Relaxed structures from a DFT study of the reaction AlCl3(g) + H* → AlCl2* + HCl(g) (exchange with a surface group; the molecule's Cl atom bonds to the surface group's H atom, and the rest of the molecule stays on the surface) at a surface Al atom on H-covered AlN(0001)

They can include metastable forms and reference structures, such as a clean host or a free molecule. Learned potentials proposed many of the starting structures, and made any amorphous part.

A slab (Al49B3Cl3F9H18N48), relaxed in r2SCAN+rVV10 with the first 45 atoms held:
130
Lattice="10.7519 0 0 -5.3759 9.3114 0 0 0 27.5" pbc="T T F"
F 3.006 1.156 6
F 8.248 2.026 6
F -0.502 3.026 6
F -2.37 4.259 6
F 2.872 5.129 6
F 4.874 6.13 6
F 3.006 7.363 6
F -2.504 8.233 6
F -0.502 9.234 6
B 3.584 0 6.457
B -1.792 3.104 6.457
B 3.584 6.208 6.457
H 8.96 0 6.987
H 0.896 1.552 6.987
H 6.272 1.552 6.987
H 3.584 3.104 6.987
H 0.896 4.656 6.987
H 6.272 4.656 6.987
H -1.792 6.208 6.987
H -4.48 7.76 6.987
H 0.896 7.76 6.987
N 3.584 0 7.997
N 8.96 0 7.997
N 0.896 1.552 7.997
N 6.272 1.552 7.997
N -1.792 3.104 7.997
N 3.584 3.104 7.997
N 0.896 4.656 7.997
N 6.272 4.656 7.997
N -1.792 6.208 7.997
N 3.584 6.208 7.997
N -4.48 7.76 7.997
N 0.896 7.76 7.997
Al 1.792 0 8.585
Al 7.168 0 8.585
Al -0.896 1.552 8.585
Al 4.48 1.552 8.585
Al 1.792 3.104 8.585
Al 7.168 3.104 8.585
Al -0.896 4.656 8.585
Al 4.48 4.656 8.585
Al -3.584 6.208 8.585
Al 1.792 6.208 8.585
Al -0.896 7.76 8.585
Al 4.48 7.76 8.585
N 1.786 0 10.469
N 7.167 0.003 10.463
N -0.892 1.547 10.466
N 4.485 1.557 10.476
N 1.793 3.102 10.464
N 7.161 3.102 10.471
N 4.482 4.65 10.48
N -0.894 4.662 10.465
N -3.582 6.207 10.46
N 1.786 6.209 10.475
N -0.894 7.753 10.47
N 4.483 7.765 10.475
Al 8.961 0.007 11.089
Al 0.891 1.548 11.092
Al 6.274 1.555 11.1
Al -1.789 3.105 11.079
Al 3.584 3.099 11.092
Al 0.889 4.655 11.087
Al 6.279 4.655 11.09
Al -1.789 6.205 11.098
Al 3.583 6.21 11.082
Al -4.476 7.76 11.089
Al 0.891 7.763 11.088
Al -1.794 9.308 11.079
N 8.957 0.008 12.962
N 0.89 1.55 12.964
N 6.276 1.554 12.986
N -1.789 3.107 12.962
N 3.583 3.093 12.98
N 0.889 4.65 12.958
N 6.28 4.658 12.964
N -1.791 6.204 12.972
N 3.584 6.209 12.996
N -4.472 7.758 12.961
N 0.891 7.767 12.962
N -1.794 9.309 12.974
Al 4.501 4.638 13.547
Al 1.78 0.001 13.591
Al 4.484 1.538 13.571
Al -0.9 1.56 13.608
Al 1.771 3.1 13.582
Al 7.186 3.117 13.596
Al -0.898 4.653 13.615
Al -3.577 6.21 13.611
Al 1.754 6.206 13.558
Al -0.897 7.748 13.595
Al 4.499 7.793 13.56
Al 1.8 9.304 13.598
N 1.791 3.099 15.449
N 1.778 6.217 15.444
N 4.483 7.768 15.447
N 7.167 0.007 15.473
N 4.485 1.542 15.502
N 9.856 1.548 15.47
N 7.165 3.118 15.473
N 4.47 4.646 15.46
N -0.876 4.658 15.481
N 7.166 6.202 15.47
N -0.893 7.763 15.473
N -3.59 9.307 15.468
Al 3.572 6.224 15.715
Al 6.31 1.561 15.987
Al 3.555 3.103 15.96
Al -1.815 9.277 15.986
Al 0.879 1.553 16.146
Al 8.968 0.012 16.159
Al -1.769 3.109 16.158
Al 0.901 4.651 16.158
Al 6.289 4.675 16.158
Al -1.792 6.192 16.159
Al 6.275 7.742 16.154
Al 0.896 7.766 16.156
H 0.984 1.624 17.727
H 3.611 3.043 17.691
H 8.941 3.104 17.738
H 1.131 4.665 17.73
H 6.087 4.656 17.734
H -1.804 6.249 17.74
H 6.207 7.745 17.733
H 0.928 7.755 17.737
H 3.559 9.256 17.739
Cl 6.33 1.675 18.304
Cl -1.926 9.295 18.303
Al 4.21 1.981 18.8
Cl 3.853 2.61 20.725

A slab (Al49B3Cl2F9H17N48), relaxed in r2SCAN+rVV10 with the first 45 atoms held:
128
Lattice="10.7519 0 0 -5.3759 9.3114 0 0 0 27.5" pbc="T T F"
F 3.006 1.156 6
F 8.248 2.026 6
F -0.502 3.026 6
F -2.37 4.259 6
F 2.872 5.129 6
F 4.874 6.13 6
F 3.006 7.363 6
F -2.504 8.233 6
F -0.502 9.234 6
B 3.584 0 6.457
B -1.792 3.104 6.457
B 3.584 6.208 6.457
H 8.96 0 6.987
H 0.896 1.552 6.987
H 6.272 1.552 6.987
H 3.584 3.104 6.987
H 0.896 4.656 6.987
H 6.272 4.656 6.987
H -1.792 6.208 6.987
H -4.48 7.76 6.987
H 0.896 7.76 6.987
N 3.584 0 7.997
N 8.96 0 7.997
N 0.896 1.552 7.997
N 6.272 1.552 7.997
N -1.792 3.104 7.997
N 3.584 3.104 7.997
N 0.896 4.656 7.997
N 6.272 4.656 7.997
N -1.792 6.208 7.997
N 3.584 6.208 7.997
N -4.48 7.76 7.997
N 0.896 7.76 7.997
Al 1.792 0 8.585
Al 7.168 0 8.585
Al -0.896 1.552 8.585
Al 4.48 1.552 8.585
Al 1.792 3.104 8.585
Al 7.168 3.104 8.585
Al -0.896 4.656 8.585
Al 4.48 4.656 8.585
Al -3.584 6.208 8.585
Al 1.792 6.208 8.585
Al -0.896 7.76 8.585
Al 4.48 7.76 8.585
N 9.854 1.546 10.473
N 4.483 1.555 10.473
N 1.792 3.106 10.461
N 7.163 3.103 10.476
N -0.895 4.66 10.474
N 4.485 4.653 10.466
N -3.584 6.208 10.461
N 1.786 6.21 10.467
N -0.893 7.756 10.477
N 4.484 7.766 10.468
N -3.587 9.307 10.473
N 1.792 9.31 10.462
Al 3.585 0.001 11.09
Al 0.894 1.548 11.077
Al 6.272 1.549 11.092
Al -1.792 3.104 11.087
Al 3.59 3.108 11.084
Al 0.897 4.664 11.086
Al 6.27 4.658 11.093
Al -1.795 6.208 11.091
Al 3.585 6.21 11.08
Al 0.899 7.758 11.096
Al 6.267 7.757 11.097
Al 3.583 9.305 11.097
N 0.894 1.547 12.944
N 3.584 0.004 13.005
N 6.271 1.547 12.968
N -1.79 3.105 13.002
N 3.589 3.111 12.954
N 0.9 4.666 12.959
N 6.272 4.661 12.965
N -1.796 6.206 12.967
N 3.584 6.211 12.967
N 0.902 7.759 12.972
N 6.266 7.752 12.973
N 3.58 9.302 12.972
Al 9.87 1.521 13.567
Al 4.49 1.585 13.581
Al 1.794 3.101 13.555
Al 7.137 3.105 13.573
Al -0.879 4.68 13.571
Al 4.482 4.662 13.594
Al 1.8 6.213 13.599
Al 7.164 6.206 13.62
Al -0.881 7.736 13.576
Al 4.478 7.755 13.617
Al -3.616 9.308 13.57
Al 1.792 9.309 13.622
N 1.78 3.097 15.393
N 1.776 0.01 15.464
N 7.162 -0.001 15.481
N -0.884 1.539 15.459
N 4.473 1.573 15.49
N 7.162 3.095 15.463
N -0.878 4.658 15.485
N 4.49 4.66 15.462
N -3.578 6.205 15.479
N 1.794 6.203 15.484
N -0.901 7.75 15.467
N 4.478 7.756 15.498
Al 3.577 0.001 15.743
Al 8.96 3.093 15.736
Al 0.909 1.58 16.128
Al 3.551 3.132 16.144
Al 0.932 4.631 16.055
Al 3.594 6.202 16.055
Al 6.28 1.537 16.181
Al 6.276 4.663 16.16
Al -1.812 6.21 16.181
Al 6.276 7.747 16.173
Al 0.897 7.769 16.171
Al 3.57 9.307 16.173
H 0.973 1.736 17.718
H 1.097 4.504 17.717
H 6.296 4.588 17.741
H 0.815 7.754 17.749
H 8.972 0.099 17.751
H 6.22 1.581 17.761
H -1.732 6.16 17.759
H -4.394 7.818 17.751
Cl 3.523 6.147 18.294
Al 2.702 3.92 18.417
Cl 2.29 3.595 20.434
